Relaxed structures: Fm-3m TiN(100) on P63/mmc AlTi4N3(0001)

5 cells of TiN(100) on 6 of AlTi4N3(0001), with [011] along [11-20]; the film is strained by +3.4% and −0.5% in the plane and −0.4% along its normal. The learned potential PET-MAD placed the film on the substrate, for up to three pairs of terminations. DFT then relaxed up to 6 Å on each side of the interface, with the rest of the substrate held and the rest of the film rigid, and the same atoms of each slab alone.

The interface (6 Al, 48 N and 54 Ti atoms), relaxed in r2SCAN+rVV10:
108
Lattice="2.9785 0 0 0 15.4766 0 0 0 35.84" pbc="T T F"
Al 1.485 0.855 6.845
Al 2.974 3.435 6.845
Al 1.485 6.014 6.845
Al 2.974 8.594 6.845
Al 1.485 11.173 6.845
Al 2.974 13.752 6.845
Ti 2.974 -0.001 9.066
Ti 1.485 2.578 9.066
Ti 2.974 5.157 9.066
Ti 1.485 7.737 9.066
Ti 2.974 10.316 9.066
Ti 1.485 12.896 9.066
N 2.975 1.719 10.219
N 1.486 4.298 10.219
N 2.975 6.878 10.219
N 1.486 9.457 10.219
N 2.975 12.037 10.219
N 1.486 14.616 10.219
Ti 1.482 0.859 11.415
Ti 2.972 3.438 11.415
Ti 1.482 6.018 11.415
Ti 2.972 8.597 11.415
Ti 1.482 11.177 11.415
Ti 2.972 13.756 11.415
N 1.483 7.728 12.647
N 2.973 10.321 12.614
N 1.483 12.914 12.647
N 2.973 0.005 12.681
N 1.483 2.581 12.701
N 2.973 5.15 12.684
Ti 1.483 9.464 13.843
Ti 2.973 12.046 13.849
Ti 2.973 6.867 13.92
Ti 1.484 14.623 13.948
Ti 2.973 1.701 13.985
Ti 1.484 4.302 13.993
N 2.973 8.633 15.004
N 1.484 11.141 14.989
N 1.484 6.088 15.134
N 2.973 13.709 15.134
N 1.484 0.824 15.165
N 2.973 3.481 15.214
Ti 1.484 7.971 16.23
Ti 2.973 10.331 16.186
Ti 1.484 12.68 16.231
Ti 1.484 2.591 16.334
Ti 2.973 5.343 16.381
Ti 2.973 15.352 16.357
N 2.973 11.964 17.783
N 2.973 8.754 17.966
N 2.974 2.596 18.238
N 2.973 5.582 18.477
Ti 1.484 10.325 18.453
N 2.973 15.078 18.466
Ti 1.484 4.114 18.646
Ti 1.484 7.08 18.591
Ti 1.484 13.598 18.579
Ti 1.484 1.066 18.658
Ti 2.974 8.799 20.524
N 1.484 10.335 20.514
N 1.484 1.053 20.641
Ti 2.974 2.594 20.609
N 1.484 4.138 20.639
Ti 2.974 5.681 20.613
N 1.484 7.242 20.592
Ti 2.973 11.872 20.556
N 1.484 13.428 20.584
Ti 2.974 14.98 20.616
Ti 1.484 7.25 22.649
N 2.974 8.794 22.643
Ti 1.484 10.33 22.609
N 2.974 11.873 22.646
Ti 1.484 1.046 22.683
N 2.974 2.596 22.699
Ti 1.484 4.147 22.686
N 2.974 5.695 22.699
Ti 1.484 13.421 22.65
N 2.974 14.974 22.7
N 1.486 1.047 24.757
Ti 2.973 2.596 24.783
N 1.486 4.143 24.757
Ti 2.973 5.691 24.783
N 1.486 7.238 24.757
Ti 2.973 8.786 24.783
N 1.486 10.333 24.757
Ti 2.973 11.882 24.783
N 1.486 13.428 24.757
Ti 2.973 14.977 24.783
Ti 1.484 1.046 26.855
N 2.975 2.594 26.874
Ti 1.484 4.141 26.855
N 2.975 5.689 26.874
Ti 1.484 7.237 26.855
N 2.975 8.785 26.874
Ti 1.484 10.332 26.855
N 2.975 11.88 26.874
Ti 1.484 13.428 26.855
N 2.975 14.976 26.874
Ti 2.975 2.593 28.841
Ti 2.975 5.689 28.841
Ti 2.975 8.784 28.841
Ti 2.975 11.879 28.841
Ti 2.975 14.975 28.841
N 1.488 1.048 29.007
N 1.488 4.143 29.007
N 1.488 7.239 29.007
N 1.488 10.334 29.007
N 1.488 13.429 29.007

The strained slab of Fm-3m TiN(100) alone (30 N and 30 Ti atoms), relaxed in r2SCAN+rVV10:
60
Lattice="2.9785 0 0 0 15.4766 0 0 0 24" pbc="T T F"
N 2.977 2.611 6.716
N 2.977 5.706 6.716
N 2.977 8.801 6.715
N 2.977 11.896 6.716
N 2.977 14.992 6.715
Ti 1.487 1.062 6.878
Ti 1.487 4.158 6.878
Ti 1.487 7.253 6.878
Ti 1.487 10.348 6.878
Ti 1.487 13.444 6.878
N 1.487 1.063 8.841
N 1.487 4.158 8.841
N 1.487 7.254 8.841
N 1.487 10.349 8.841
N 1.487 13.444 8.841
Ti 2.977 2.611 8.877
Ti 2.977 5.706 8.876
Ti 2.977 8.802 8.876
Ti 2.977 11.897 8.877
Ti 2.977 14.992 8.876
Ti 1.487 1.063 10.926
Ti 1.487 4.158 10.927
Ti 1.487 7.254 10.926
Ti 1.487 10.349 10.926
Ti 1.487 13.444 10.927
N 2.976 2.611 10.977
N 2.976 5.706 10.977
N 2.976 8.801 10.977
N 2.976 11.896 10.977
N 2.976 14.992 10.977
N 1.488 1.063 13.039
N 1.488 4.158 13.039
N 1.488 7.254 13.039
N 1.488 10.349 13.039
N 1.488 13.444 13.039
Ti 2.975 2.611 13.064
Ti 2.975 5.707 13.064
Ti 2.975 8.802 13.064
Ti 2.975 11.897 13.064
Ti 2.975 14.993 13.064
Ti 1.487 1.062 15.136
Ti 1.487 4.157 15.136
Ti 1.487 7.253 15.136
Ti 1.487 10.348 15.136
Ti 1.487 13.443 15.136
N 2.978 2.61 15.156
N 2.978 5.705 15.156
N 2.978 8.801 15.156
N 2.978 11.896 15.156
N 2.978 14.991 15.156
Ti 2.978 2.609 17.122
Ti 2.978 5.704 17.122
Ti 2.978 8.8 17.122
Ti 2.978 11.895 17.122
Ti 2.978 14.99 17.122
N 1.49 1.064 17.288
N 1.49 4.159 17.288
N 1.49 7.254 17.288
N 1.49 10.35 17.288
N 1.49 13.445 17.288
